Relaxed structures: amorphous SiO2/HfO2 with an oxide layer of 75% Dy and 25% Mg

Each slab has the added oxide between SiO2 below and HfO2 above. Learned potentials melted, quenched and relaxed it. DFT then relaxed only its middle, for up to 12 steps.

A slab (Dy6Hf24Mg2O107Si24), relaxed in r2SCAN:
163
Lattice="10.5 0 0 0 10.5 0 0 0 29" pbc="T T F"
O 8.869 8.301 5.377
O 10.175 5.834 5.498
O 0.759 0.532 5.635
O 6.502 7.397 5.624
O 6.655 10.052 5.627
O 0.396 3.266 5.68
O 6.299 2.237 5.764
O 8.28 4 5.779
O 0.887 8.255 5.939
Si 7.415 8.677 6.021
Si 10.03 7.358 6.065
Si 9.808 4.388 6.173
O 5.803 4.938 6.176
Si 6.811 3.659 6.37
Si 0.844 1.93 6.485
Si 6.358 0.833 6.608
Si 0.954 9.727 6.62
Si 6.037 6.415 6.82
O 2.39 1.992 7.048
O 4.859 0.7 7.324
O 2.43 9.941 7.288
O 7.738 0.859 7.507
O 4.779 7.23 7.461
O 9.678 7.114 7.628
O 10.159 9.803 7.642
O 10.222 1.77 7.685
O 7.6 8.695 7.664
Si 3.263 0.778 7.759
O 9.866 4.404 7.788
O 6.827 3.411 7.967
O 7.197 6.24 7.978
Si 9.21 0.554 8.154
Si 8.287 7.394 8.396
O 2.878 5.903 8.529
O 4.265 3.652 8.786
Si 3.914 7.117 8.805
Si 5.814 3.773 9.135
O 1.58 3.754 9.227
Si 10.48 4.116 9.248
O 3.22 0.944 9.345
Si 2.968 4.569 9.461
O 3.05 8.32 9.481
O 9.025 0.444 9.74
O 5.031 6.609 9.858
O 9.561 2.997 9.976
O 8.309 7.49 9.961
O 10.326 5.379 10.261
O 6.426 4.126 10.492
Si 9.173 1.661 10.791
Si 3.518 0.886 10.927
Dy 6.848 6.263 10.947
O 3.245 4.861 11.044
O 5.141 1.07 11.101
Si 2.618 8.481 11.057
O 1.02 8.364 11.324
O 7.735 1.89 11.503
O 3.101 9.954 11.537
O 2.529 2.009 11.594
O 10.417 1.333 11.785
Si 10.026 5.141 11.847
O 3.382 7.375 11.943
Si 6.406 1.161 12.164
O 8.448 5.088 12.162
O 0.501 3.83 12.307
Si 3.82 5.845 12.27
Si 1.115 2.267 12.383
O 5.415 5.716 12.585
Si 0.268 7.951 12.725
O 0.255 6.288 12.76
O 9.23 8.429 12.925
O 6.945 10.332 12.887
O 5.846 2.13 13.334
Dy 6.915 4.024 13.699
O 3.117 5.512 13.721
O 1.363 2.045 13.949
O 1.128 8.51 13.968
Hf 8.369 9.648 14.286
O 8.856 3.578 14.462
Dy 0.845 4.34 14.638
O 9.394 0.762 14.668
Mg 5.602 0.826 14.905
Dy 1.267 0.054 15.098
O 3.686 10.479 15.231
O 5.844 5.001 15.354
O 6.781 9.732 15.446
Hf 4.13 5.828 15.521
Mg 0.648 7.62 15.728
O 6.791 2.425 15.84
O 10.366 5.846 15.821
Hf 8.818 2.241 15.897
O 9.809 9.055 15.898
O 2.699 4.434 16.001
O 4.457 7.821 16.028
Si 3.683 9.241 16.329
O 0.043 3.26 16.356
O 2.121 8.849 16.453
O 0.766 0.666 17.292
Dy 6.465 4.072 17.41
O 8.196 0.489 17.539
O 8.079 5.604 17.527
Hf 9.984 4.783 17.579
O 4.457 5.285 17.621
Dy 6.625 9.313 17.573
O 4.485 10.063 17.583
O 1.304 5.836 17.809
Hf 9.853 9.698 17.82
O 8.527 3.086 17.996
Hf 2.599 4.195 18.009
O 8.454 8.348 18.281
O 3.219 2.305 18.353
O 6.024 2.401 18.818
O 0.87 3.373 18.793
O 6.118 7.663 18.864
O 0.415 8.565 19.001
Hf 4.549 0.968 19.136
Hf 1.241 1.439 19.1
Hf 7.889 1.569 19.198
Hf 7.945 6.648 19.221
O 3.186 7.818 19.169
Hf 4.62 6.506 19.284
Hf 1.425 7.029 19.362
O 6.415 0.046 19.637
O 9.845 0.579 19.603
O 9.804 5.681 19.598
O 6.394 5.274 19.727
O 2.777 0.233 19.778
O 2.918 5.227 19.78
O 1.11 1.338 21.359
O 4.614 1.334 21.358
O 8.118 1.337 21.363
O 1.114 6.589 21.371
O 4.616 6.584 21.368
O 8.121 6.586 21.367
O 1.117 4.062 21.567
O 4.613 4.058 21.557
O 8.118 4.061 21.562
O 1.118 9.309 21.559
O 4.619 9.307 21.553
O 8.122 9.309 21.557
Hf 6.366 5.175 21.848
Hf 2.868 10.424 21.839
Hf 6.37 10.425 21.842
Hf 9.869 10.428 21.845
Hf 2.866 5.176 21.855
Hf 9.868 5.178 21.855
Hf 1.115 2.586 22.949
Hf 4.614 2.586 22.944
Hf 8.116 2.589 22.949
Hf 4.619 7.84 22.949
Hf 8.12 7.841 22.95
Hf 1.118 7.842 22.954
O 2.864 1.293 23.31
O 6.365 1.294 23.315
O 9.866 1.296 23.32
O 2.868 6.547 23.325
O 6.371 6.545 23.32
O 9.867 6.548 23.329
O 2.868 3.735 23.382
O 6.362 3.735 23.372
O 9.865 3.737 23.381
O 2.871 8.99 23.372
O 6.369 8.987 23.37
O 9.869 8.992 23.377

A slab (Dy6Hf24Mg2O107Si24), relaxed in r2SCAN:
163
Lattice="10.5 0 0 0 10.5 0 0 0 29" pbc="T T F"
O 4.819 0.511 5.273
O 2.461 5.691 5.436
O 5.513 8.206 5.424
O 1.726 8.403 5.54
O 7.354 10.024 5.54
O 10.147 10.12 5.513
O 2.208 0.648 5.601
O 3.628 3.132 5.627
O 5.112 5.533 5.613
O 7.657 6.452 5.578
O 10.402 6.494 5.806
Si 3.611 1.467 5.949
Si 5.764 9.775 5.868
Si 3.704 4.766 6.039
Si 6.106 6.777 6.016
Si 1.202 9.896 6.019
Si 1.471 6.856 6.074
Si 8.765 9.824 6.357
Si 8.962 6.721 6.548
O 8.879 8.307 6.953
O 8.666 0.412 7.547
O 3.866 1.414 7.55
O 5.441 9.821 7.475
O 6.324 6.992 7.622
O 1.096 9.805 7.623
O 8.414 3.063 7.695
O 3.632 4.993 7.66
O 1.766 6.825 7.683
O 8.94 5.704 7.828
Si 7.987 1.631 8.344
Si 5.03 0.634 8.366
O 6.371 1.542 8.416
Si 3.048 6.274 8.504
Si 8.961 4.293 8.625
O 4.09 7.516 8.703
O 0.04 3.918 8.985
Si 5.627 7.149 9.061
Si 1.077 10.329 9.157
O 0.775 1.425 9.365
O 2.602 10.178 9.614
O 8.401 1.513 9.893
O 5.726 5.779 9.912
O 4.909 0.401 9.97
O 2.628 5.81 9.963
Si 0.686 2.892 10.071
O 8.211 4.125 10.079
O 6.1 8.306 10.1
O 0.267 9.326 10.114
O 2.024 3.449 10.755
Si 3.605 10.447 10.807
Si 8.478 2.768 10.977
O 8.988 7.674 11.208
O 10.108 2.772 11.329
Si 2.721 4.85 11.272
Si 5.554 5.508 11.539
Si 9.918 8.919 11.458
O 3.856 8.997 11.522
O 4.287 4.492 11.634
Si 5.44 8.449 11.596
Mg 7.401 0.303 11.771
O 3.235 1.02 11.925
O 9.256 10.303 11.963
O 7.731 2.169 12.224
O 4.978 6.979 12.187
O 6.917 5.24 12.26
O 2.088 5.704 12.459
Mg 8.356 6.443 12.497
O 6.288 9.438 12.457
O 0.459 8.501 12.807
Dy 2.641 7.643 13.196
Dy 9.999 1.512 13.405
Si 2.855 0.938 13.514
O 1.609 1.919 13.786
O 2.612 9.862 13.897
O 9.004 7.294 14.106
O 9.32 3.289 14.211
Si 10.129 8.454 14.305
O 3.98 1.32 14.62
O 9.662 10.007 14.59
O 3.305 7.804 15.322
O 3.107 5.127 15.479
O 0.486 7.978 15.597
O 7.482 1.4 15.835
Dy 2.928 2.974 15.81
O 7.35 4.827 15.917
Hf 3.495 9.956 15.853
Hf 8.652 3.237 15.98
Dy 8.813 6.484 16.227
Si 3.488 6.456 16.268
O 5.36 10.119 16.42
Hf 8.753 10.439 16.411
O 8.069 8.543 16.483
O 2.225 0.874 16.582
O 9.958 1.659 16.582
O 9.973 4.613 16.76
O 5.028 6.548 16.787
O 4.896 3.076 16.865
Hf 5.962 1.386 17.367
Hf 5.984 4.772 17.537
O 2.464 6.465 17.64
O 1.673 3.255 17.711
O 3.051 9.233 17.679
Dy 1.07 8.356 17.847
Dy 6.306 8.427 17.876
O 7.293 3.07 17.977
O 7.363 6.375 18.046
O 7.466 0.001 18.076
Hf 0.945 1.423 18.089
O 10.123 9.986 18.085
Hf 0.834 4.977 18.323
O 10.125 6.804 18.311
O 4.9 0.649 18.867
O 4.802 5.193 19.073
O 9.835 1.663 19.416
O 4.761 8.194 19.531
O 9.812 4.587 19.557
Hf 8.587 6.391 19.628
Hf 3.523 6.529 19.649
Hf 3.541 9.926 19.582
O 2.008 0.796 19.684
Hf 8.41 3.092 19.698
Hf 8.7 10.373 19.651
O 7.882 8.388 19.853
O 1.973 5.175 19.991
O 2.066 8.27 19.984
O 7.361 4.83 20.145
O 7.417 1.339 20.19
O 3.312 3.072 21.72
O 8.564 3.072 21.737
O 3.307 6.571 21.719
O 8.56 6.576 21.737
O 3.313 10.085 21.721
O 8.568 10.082 21.738
O 0.782 3.072 21.924
O 6.038 3.075 21.93
O 0.779 6.571 21.92
O 6.034 6.576 21.923
O 0.785 10.074 21.925
O 6.039 10.077 21.929
Hf 1.899 1.324 22.206
Hf 7.154 1.325 22.223
Hf 1.896 4.822 22.203
Hf 7.15 4.825 22.219
Hf 1.894 8.323 22.202
Hf 7.149 8.325 22.22
Hf 4.559 3.074 23.31
Hf 9.816 3.07 23.32
Hf 4.558 6.574 23.308
Hf 9.814 6.57 23.319
Hf 4.562 10.077 23.308
Hf 9.819 10.072 23.32
O 0.466 1.321 23.741
O 3.268 1.329 23.681
O 5.708 1.324 23.742
O 8.522 1.325 23.699
O 0.461 4.821 23.738
O 3.265 4.825 23.677
O 5.704 4.827 23.738
O 8.518 4.824 23.693
O 0.461 8.319 23.735
O 3.265 8.326 23.671
O 5.704 8.325 23.739
O 8.519 8.325 23.694

A slab (Dy6Hf24Mg2O107Si24), relaxed in r2SCAN:
163
Lattice="10.5 0 0 0 10.5 0 0 0 29" pbc="T T F"
O 3.032 5.545 5.348
O 3.666 2.724 5.425
O 1.016 7.548 5.383
O 8.821 7.913 5.649
O 10.329 9.98 5.573
O 4.324 0.111 5.809
O 6.169 8.656 5.773
O 1.853 0.997 5.956
O 6.963 6.157 6.013
Si 2.386 6.914 6.03
O 3.54 8.05 6.011
O 9.912 2.078 6.069
Si 3.625 4.202 6.114
Si 10.304 8.427 6.051
Si 3.38 1.358 6.277
Si 7.364 7.682 6.317
Si 0.332 0.782 6.392
Si 4.714 9.126 6.354
O 7.902 3.769 6.501
O 5.187 4.408 6.482
O 10.488 4.592 6.793
Si 9.413 3.357 6.937
Si 6.7 4.818 6.859
O 2.556 3.998 7.338
O 1.871 6.428 7.514
Si 1.29 4.928 7.75
O 10.494 8.426 7.682
O 3.558 1.579 7.883
O 7.48 7.823 7.916
O 0.295 0.471 7.995
O 4.841 9.188 7.956
O 9.469 2.91 8.498
O 6.757 5.049 8.47
Si 10.331 9.633 8.771
O 8.712 9.779 8.965
O 4.723 3.605 9.098
Si 4.287 2.053 9.246
O 0.999 5.178 9.333
Si 7.759 8.525 9.315
O 5.455 0.943 9.39
Si 4.994 9.859 9.403
Si 5.811 4.637 9.691
Si 9.918 2.546 10.018
O 6.381 9.158 9.959
O 1.025 2.619 10.061
O 5.164 6.022 10.2
O 0.377 9.317 10.249
O 3.761 9.569 10.325
O 8.258 7.728 10.619
O 9.636 1.091 10.707
O 3.428 1.936 10.652
O 6.61 3.838 10.835
Si 1.699 5.652 10.759
O 9.213 3.605 11.015
O 2.688 4.388 11.031
Si 2.189 2.871 11.13
O 2.844 6.827 11.1
Si 10.423 10.359 11.472
Si 4.369 6.442 11.559
O 0.513 5.947 11.753
Si 7.859 3.781 11.874
Dy 6.917 9.184 12.149
O 1.282 0.111 12.239
O 5.099 7.722 12.321
Dy 9.434 7.125 12.392
Dy 3.33 9.776 12.402
O 9.282 9.717 12.498
O 5.396 0.051 12.563
O 7.93 5.27 12.595
O 1.669 2.742 12.651
O 4.766 5.309 12.671
O 7.557 2.643 12.954
Hf 6.364 6.136 13.57
O 7.571 7.702 13.564
Dy 5.747 1.743 13.73
O 3.337 1.079 13.954
Si 2.061 2.097 14.061
O 0.078 7.504 14.401
O 2.439 8.871 14.425
Dy 9.326 0.299 14.762
O 0.866 1.289 14.816
O 2.451 6.151 14.912
Si 1.664 7.558 14.908
O 7.061 0.556 15.013
O 2.664 3.307 15.054
O 6.412 5.268 15.277
Mg 2.26 10.488 15.614
O 5.303 2.604 15.784
Si 3.742 2.856 16.214
O 10.425 5.342 16.302
Hf 9.658 7.275 16.33
O 7.753 7.789 16.322
O 9.906 9.444 16.392
O 9.006 1.454 16.598
O 1.333 7.57 16.566
O 3.192 1.438 16.748
Hf 1.937 5.421 16.745
Hf 6.759 1.181 16.963
O 3.926 4.249 17.104
Hf 6.173 4.641 17.107
O 5.112 9.661 17.249
O 7.313 3.045 17.414
Dy 9.505 3.574 17.483
O 1.949 9.904 17.499
O 1.341 3.694 17.663
O 8.056 5.418 17.716
O 5.314 6.564 17.693
Hf 6.505 8.293 17.685
Hf 9.596 0.07 18.074
O 7.639 10.165 18.108
Hf 3.72 0.191 18.353
O 5.365 1.462 18.443
O 10.082 7.245 18.375
O 2.547 6.513 18.46
Hf 1.476 8.386 18.669
O 10.298 1.82 18.857
O 5.77 4.464 19.314
Hf 4.313 5.883 19.314
Hf 1.372 2.86 19.432
Hf 8.694 6.243 19.353
O 7.144 7.544 19.405
O 2.927 1.701 19.48
O 10.431 9.481 19.549
Mg 4.619 2.801 19.597
O 9.922 4.488 19.678
O 3.082 9.192 19.675
O 3.117 4.292 19.816
O 1.276 0.539 21.384
O 4.783 0.541 21.378
O 8.286 0.535 21.387
O 1.273 5.787 21.384
O 4.782 5.786 21.38
O 8.278 5.785 21.384
O 1.277 3.262 21.572
O 4.78 3.265 21.573
O 8.277 3.258 21.573
O 1.281 8.514 21.575
O 4.785 8.516 21.564
O 8.287 8.511 21.575
Hf 3.027 4.382 21.866
Hf 6.531 4.383 21.867
Hf 10.026 4.381 21.866
Hf 3.034 9.634 21.862
Hf 6.537 9.634 21.862
Hf 10.034 9.634 21.873
Hf 1.279 1.798 22.965
Hf 4.781 1.799 22.962
Hf 8.279 1.797 22.968
Hf 1.278 7.048 22.964
Hf 8.28 7.046 22.965
Hf 4.781 7.051 22.957
O 3.035 0.51 23.329
O 6.531 0.51 23.331
O 10.034 0.509 23.345
O 3.028 5.762 23.33
O 6.531 5.76 23.336
O 10.028 5.757 23.336
O 10.027 2.949 23.393
O 3.028 2.95 23.392
O 6.529 2.951 23.397
O 3.034 8.201 23.387
O 6.529 8.202 23.387
O 10.031 8.199 23.4

A slab (Dy6Hf24Mg2O107Si24), relaxed in r2SCAN:
163
Lattice="10.5 0 0 0 10.5 0 0 0 29" pbc="T T F"
O 9.397 2.346 5.309
O 0.727 4.237 5.342
O 8.346 4.826 5.316
Si 9.644 3.925 5.71
O 1.41 1.772 5.778
O 10.32 10.194 5.799
O 6.551 6.678 5.922
O 3.377 3.662 5.986
Si 10.37 1.303 6.095
Si 1.814 3.294 6.189
O 2.364 9.515 6.303
Si 7.235 5.285 6.432
O 4.699 8.564 6.527
O 6.019 4.172 6.577
O 4.219 6.012 6.847
Si 0.819 9.331 6.754
Si 5.361 7.169 6.914
Si 4.443 4.417 6.97
O 0.429 7.787 7.083
O 9.6 4.135 7.297
Si 3.451 9.07 7.432
O 9.992 1.498 7.676
O 1.483 3.366 7.787
O 7.773 5.666 7.942
O 2.749 7.837 8.269
O 0.869 9.965 8.254
Si 0.24 4.218 8.416
Si 1.226 7.245 8.431
O 5.928 7.349 8.442
O 4.053 10.207 8.434
O 4.112 3.984 8.494
O 0.948 5.666 8.527
Si 10.428 0.563 8.929
Si 6.925 6.291 9.165
O 6.489 0.376 9.453
O 9.089 10.347 9.561
Si 4.968 10.433 9.74
O 10.017 3.9 9.784
O 6.058 5.095 9.779
O 0.597 7.801 9.822
Si 4.603 4.484 9.945
O 0.677 1.296 10.139
Si 7.828 0.451 10.416
O 8.241 2.033 10.532
O 3.518 5.532 10.513
O 7.75 6.725 10.504
O 4.159 1.003 10.644
O 4.934 9.07 10.611
Si 9.194 3.218 10.981
O 4.901 3.416 11.14
O 2.391 2.854 11.291
Si 1.103 8.017 11.324
O 2.365 9.021 11.343
Si 1.126 1.847 11.61
Si 3.859 2.243 11.608
O 8.214 4.287 11.67
Si 7.786 5.831 11.888
O 1.606 6.551 11.932
Si 3.907 8.971 11.855
O 7.486 10.375 11.867
O 10.393 2.88 12.044
Si 3.15 6.057 11.99
O 4.062 7.399 12.307
O 10.4 8.566 12.253
O 1.569 0.834 12.708
O 9.092 6.333 12.746
O 6.505 5.79 12.853
O 4.326 9.868 13.088
O 4.17 2.084 13.181
O 3.649 5.2 13.247
Si 9.699 7.732 13.447
Dy 5.357 3.844 13.82
Mg 5.032 6.687 13.834
Dy 6.78 9.977 13.868
Mg 2.996 0.603 13.994
Dy 10.317 4.649 14.045
O 8.432 8.385 14.185
O 9.256 2.859 14.395
O 0.301 7.018 14.374
O 5.806 8.121 14.803
O 6.645 2.506 15.034
O 8.224 0.543 15.323
Si 8.256 2.187 15.411
O 1.561 4.699 15.396
O 5.671 5.518 15.397
O 5.18 0.075 15.556
O 1.965 1.372 15.619
Dy 7.481 6.807 15.626
O 9 5.232 15.673
O 4.269 3.455 15.854
O 2.902 8.973 15.859
Dy 1.494 7.129 16.133
O 0.184 9.076 16.363
Hf 2.215 3.212 16.478
Hf 4.844 8.824 16.502
Hf 5.414 1.73 16.582
O 8.445 2.772 16.946
Hf 1.624 10.245 16.935
Hf 5.012 5.007 17.238
O 3.851 6.756 17.208
O 6.899 8.276 17.244
Dy 8.755 10.149 17.366
O 3.607 1.383 17.542
Hf 9.229 4.708 17.633
O 0.04 6.353 17.585
O 6.827 0.848 17.695
O 0.549 3.519 17.738
O 7.215 5.687 17.679
O 0.117 0.769 17.775
O 5.737 3.292 18.141
O 3.278 4.088 18.138
O 4.495 9.093 18.444
O 1.759 8.649 18.461
O 8.919 8.618 18.936
Hf 7.287 7.275 19.043
Hf 7.241 2.217 19.144
Hf 10.496 2.185 19.168
Hf 3.745 2.408 19.234
Hf 0.143 7.534 19.188
Hf 3.532 7.544 19.16
O 8.853 3.537 19.296
O 5.348 6.47 19.542
O 8.827 0.979 19.621
O 8.929 6.209 19.648
O 1.923 1.551 19.659
O 1.865 6.434 19.742
O 5.393 1.382 19.784
O 0.126 2.335 21.307
O 3.632 2.331 21.305
O 7.132 2.333 21.305
O 0.125 7.586 21.319
O 3.631 7.582 21.317
O 7.133 7.585 21.318
O 0.134 5.059 21.512
O 3.634 5.057 21.508
O 7.136 5.058 21.51
O 0.133 10.306 21.505
O 3.634 10.304 21.502
O 7.135 10.304 21.505
Hf 1.883 0.92 21.788
Hf 5.385 0.919 21.788
Hf 8.883 0.922 21.791
Hf 1.884 6.172 21.802
Hf 5.386 6.171 21.802
Hf 8.884 6.175 21.805
Hf 0.134 3.583 22.894
Hf 3.634 3.582 22.891
Hf 7.135 3.582 22.893
Hf 0.133 8.839 22.901
Hf 3.634 8.838 22.897
Hf 7.134 8.837 22.899
O 1.883 2.289 23.259
O 5.384 2.288 23.26
O 8.882 2.29 23.265
O 1.887 4.73 23.325
O 5.384 4.729 23.323
O 8.886 4.731 23.326
O 1.881 7.543 23.272
O 5.383 7.542 23.273
O 8.881 7.543 23.28
O 1.885 9.985 23.319
O 5.383 9.985 23.32
O 8.884 9.986 23.322

A slab (Dy6Hf24Mg2O107Si24), relaxed in r2SCAN:
163
Lattice="10.5 0 0 0 10.5 0 0 0 29" pbc="T T F"
O 9.19 0.723 5.229
O 6.332 1.3 5.208
O 3.861 0.31 5.372
O 1.359 10.039 5.455
O 3.289 8.157 5.635
O 3.444 5.372 5.788
Si 7.74 1.018 5.982
Si 2.856 9.693 6.017
Si 10.483 0.13 6.1
Si 4.929 1.329 6.062
O 4.402 2.863 6.142
Si 3.821 6.833 6.414
O 5.456 6.79 6.431
Si 3.469 4.04 6.737
O 7.414 4.981 6.701
O 1.947 3.514 6.787
O 8.003 7.577 6.797
O 7.447 10.14 6.764
O 9.841 3.925 6.935
O 0.426 1.409 6.97
O 7.867 2.301 6.969
O 9.927 9.384 6.973
Si 6.879 6.454 7.126
Si 0.567 2.962 7.361
Si 8.284 3.799 7.397
Si 8.409 9.022 7.402
O 5.157 0.792 7.596
O 3.045 9.826 7.648
O 3.082 6.84 7.892
O 3.98 4.497 8.242
O 5.314 8.679 8.416
Si 4.472 10.071 8.421
O 6.716 6.516 8.745
O 0.556 2.949 8.979
O 8.104 3.951 8.989
Si 3.346 5.769 9.042
O 8.279 9.181 8.994
Si 5.684 7.494 9.491
O 1.986 5.433 9.813
O 4.617 0.259 9.903
O 4.384 6.606 10.067
O 6.471 2.39 10.184
Si 0.337 2.273 10.438
Si 7.876 3.166 10.389
Si 7.689 9.189 10.501
O 1.031 0.834 10.72
O 9.22 2.259 10.689
O 6.448 8.117 10.747
O 2.523 8.958 10.733
Si 5.76 1.041 10.819
O 7.087 0.098 10.861
Si 1.421 4.936 11.257
O 1.098 3.372 11.376
O 8.812 8.79 11.535
Si 1.768 10.1 11.548
O 7.755 4.235 11.626
Mg 3.254 7.508 11.735
O 0.216 5.819 11.845
O 2.754 5.312 12.179
O 5.249 1.325 12.269
O 0.654 9.305 12.43
O 2.733 0.212 12.747
Si 9.626 9.18 12.872
Si 7.381 4.619 13.153
O 4.208 8.498 13.187
O 6.557 5.973 13.319
O 9.139 10.461 13.683
Si 2.508 5.151 13.825
Hf 10.302 6.089 13.787
O 9.468 7.85 13.809
Si 3.501 9.825 13.866
Mg 5.746 1.659 14.019
O 6.793 3.339 13.963
O 1.938 6.689 14.089
O 1.147 4.338 14.202
O 8.736 4.789 14.178
Dy 5.951 7.769 14.289
O 3.87 4.534 14.398
O 4.59 0.153 14.794
O 2.457 9.39 15.053
O 6.996 9.241 15.442
O 7.106 1.437 15.603
Dy 8.986 0.211 15.749
Hf 7.881 3.35 15.768
O 9.603 2.358 15.928
O 10.448 6.416 15.877
O 4.62 7.032 15.871
Hf 4.394 5.15 16.222
Dy 2.041 7.509 16.212
Dy 0.733 3.89 16.407
O 6.164 4.103 16.553
O 2.469 5.364 16.563
Dy 2.875 0.397 16.713
Hf 6.102 10.426 16.715
O 4.725 1.63 16.904
O 1.721 2.174 17.224
O 9.012 4.918 17.347
Si 9.68 6.457 17.314
O 1.249 9.38 17.396
O 8.505 7.508 17.611
O 4.5 9.523 17.694
O 7.838 10.36 17.745
O 7.663 2.768 18.093
Hf 5.602 2.809 18.192
O 4.4 4.463 18.237
O 0.555 6.892 18.19
O 0.81 4.178 18.639
O 2.684 0.619 19.137
Hf 1.408 2.304 19.236
O 10.473 0.784 19.264
O 5.814 0.996 19.251
Hf 8.114 4.447 19.329
Hf 0.982 9.552 19.306
O 6.582 6.083 19.427
Dy 8.273 1.09 19.512
Hf 7.909 7.675 19.518
Hf 4.46 10.035 19.61
O 2.886 6.166 19.73
Hf 0.987 5.737 19.792
O 9.303 5.997 19.814
Hf 4.654 5.38 19.945
O 9.649 8.756 20.042
O 9.43 3.167 20.1
O 6.173 3.679 20.079
O 2.733 8.828 20.111
O 6.219 8.784 20.05
O 2.797 3.385 20.177
O 0.957 1.931 21.692
O 4.454 1.932 21.694
O 7.956 1.931 21.693
O 0.958 7.182 21.696
O 4.455 7.181 21.697
O 7.953 7.183 21.697
O 0.955 4.453 21.885
O 4.455 4.453 21.89
O 7.956 4.453 21.888
O 0.955 9.703 21.887
O 4.458 9.706 21.886
O 7.954 9.703 21.891
Hf 2.705 3.335 22.178
Hf 6.205 3.336 22.178
Hf 9.705 3.335 22.177
Hf 2.706 8.586 22.18
Hf 6.204 8.584 22.183
Hf 9.705 8.585 22.182
Hf 0.956 0.67 23.274
Hf 4.457 0.67 23.275
Hf 7.956 0.669 23.276
Hf 0.956 5.919 23.275
Hf 4.455 5.919 23.279
Hf 7.955 5.919 23.276
O 6.206 1.954 23.645
O 9.705 1.955 23.646
O 2.704 1.959 23.65
O 2.703 4.768 23.704
O 6.206 4.764 23.707
O 9.706 4.766 23.705
O 2.705 7.21 23.653
O 6.202 7.205 23.653
O 9.706 7.206 23.651
O 2.707 10.019 23.703
O 6.205 10.013 23.712
O 9.706 10.016 23.708

A slab (Dy6Hf24Mg2O107Si24), relaxed in r2SCAN:
163
Lattice="10.5 0 0 0 10.5 0 0 0 29" pbc="T T F"
O 3.067 4.83 5.295
O 5.625 4.54 5.415
O 4.667 7.1 5.364
O 2.52 8.545 5.491
O 5.421 1.825 5.676
O 1.335 2.779 5.705
O 0.708 10.421 5.748
Si 4.436 5.567 5.809
O 0.04 7.7 5.825
O 4.965 9.688 5.808
O 9.241 5.176 5.936
Si 4.02 8.399 6.1
O 3.071 0.876 6.197
O 7.597 3.036 6.174
Si 1.106 8.886 6.208
Si 1.522 1.25 6.311
Si 5.995 3.208 6.28
Si 2.011 4.146 6.337
Si 4.64 0.647 6.442
Si 10.241 6.297 6.603
O 1.077 5.396 6.791
Si 8.636 4.002 6.905
O 4.352 5.691 7.43
O 9.753 3.099 7.646
O 2.792 3.655 7.691
O 3.855 8.33 7.729
O 5.402 3.393 7.804
O 1.316 8.785 7.835
O 1.115 1.322 7.856
O 5.012 0.699 8.026
O 9.558 6.74 8.023
O 7.817 4.798 8.061
Si 4.153 4.334 8.289
Si 10.461 2.067 8.664
Si 2.661 8.774 8.752
Si 8.626 5.834 8.991
Si 4.985 0.004 9.473
O 7.501 6.963 9.48
O 3.463 9.93 9.562
O 9.156 1.651 9.665
O 6.229 9.439 9.826
O 4.027 4.642 9.851
O 1.005 2.208 10.001
O 2.206 7.788 9.957
O 9.355 5.078 10.173
O 4.888 1.311 10.413
Si 7.116 8.191 10.479
O 1.15 9.983 10.797
Si 1.181 1.066 11.169
Si 8.988 1.804 11.323
O 8.548 8.474 11.255
Si 1.779 8.563 11.341
Si 3.59 4.67 11.432
O 6.997 5.019 11.545
Si 8.622 4.856 11.604
O 6.185 7.605 11.683
O 7.619 1.063 11.782
Si 4.136 1.693 11.791
O 2.14 5.115 11.854
O 2.574 1.282 11.953
O 4.172 3.273 12.029
O 8.946 3.326 11.96
O 10.317 1.214 12.071
O 0.51 7.749 12.061
O 4.519 5.751 12.296
Si 6.082 6.118 12.337
Si 9.425 7.696 12.423
O 9.178 6.057 12.531
O 2.898 8.464 12.459
O 5.056 0.922 12.855
Si 6.665 0.97 13.113
Dy 2.272 6.578 13.554
O 6.676 6.253 13.828
O 9.062 8.301 13.871
O 6.915 10.08 13.948
O 6.973 2.204 14.116
Hf 6.914 8.12 14.605
O 1.632 8.168 14.946
O 1.727 4.781 14.953
O 5.051 8.045 15.29
Dy 6.787 4.075 15.355
O 4.876 4.881 15.491
Dy 3.359 9.553 15.489
Mg 6.923 0.798 15.599
Dy 10.453 3.84 15.573
O 8.747 5.053 15.649
Dy 10.413 9.425 15.562
O 1.558 0.421 15.793
O 4.97 0.707 15.793
O 8.856 0.696 15.824
Mg 3.259 3.993 15.883
O 7.63 7.712 16.354
Dy 4.954 6.522 17.04
O 6.874 2.531 17.112
O 3.279 2.513 17.282
O 10.441 2.452 17.33
O 10.411 7.674 17.294
O 3.084 7.839 17.309
O 0.058 5.09 17.441
Hf 8.702 6.289 17.434
O 3.139 5.192 17.495
O 6.857 5.282 17.454
O 3.375 10.401 17.623
O 6.881 10.495 17.576
Hf 1.634 1.13 17.741
Hf 5.038 1.185 17.704
O 10.372 10.334 17.682
Hf 8.698 1.161 17.762
Hf 1.595 6.535 17.859
O 5.246 8 18.764
O 8.465 7.895 18.933
Hf 3.383 3.861 19.035
Hf 6.805 3.913 18.963
O 5.129 2.709 19.093
O 8.588 2.727 19.122
Hf 10.391 3.785 19.053
Hf 10.276 8.937 19.088
Hf 3.392 8.997 19.052
Hf 6.851 9.129 19.066
O 1.628 2.683 19.226
O 8.691 5.242 19.343
O 1.565 7.883 19.352
O 1.577 5.235 19.511
O 5.075 5.169 19.475
O 1.649 10.426 19.471
O 5.087 10.449 19.496
O 8.634 10.424 19.506
O 3.357 4.047 21.138
O 6.857 4.048 21.136
O 10.36 4.049 21.136
O 3.357 9.298 21.136
O 6.858 9.299 21.133
O 10.358 9.299 21.134
O 3.359 1.325 21.33
O 6.858 1.325 21.329
O 10.36 1.326 21.329
O 3.358 6.574 21.333
O 6.859 6.575 21.329
O 10.359 6.576 21.33
Hf 1.608 0.212 21.619
Hf 5.108 0.212 21.618
Hf 8.609 0.213 21.618
Hf 1.608 5.462 21.622
Hf 5.108 5.461 21.621
Hf 8.609 5.462 21.62
Hf 3.359 2.797 22.72
Hf 6.859 2.797 22.719
Hf 10.359 2.797 22.719
Hf 3.36 8.048 22.72
Hf 6.859 8.048 22.717
Hf 10.359 8.049 22.719
O 1.61 1.65 23.144
O 5.109 1.652 23.144
O 8.608 1.65 23.143
O 1.606 4.092 23.096
O 5.108 4.093 23.095
O 8.608 4.091 23.092
O 1.609 6.901 23.145
O 5.11 6.903 23.143
O 8.609 6.901 23.144
O 1.606 9.343 23.093
O 5.109 9.343 23.092
O 8.607 9.342 23.09
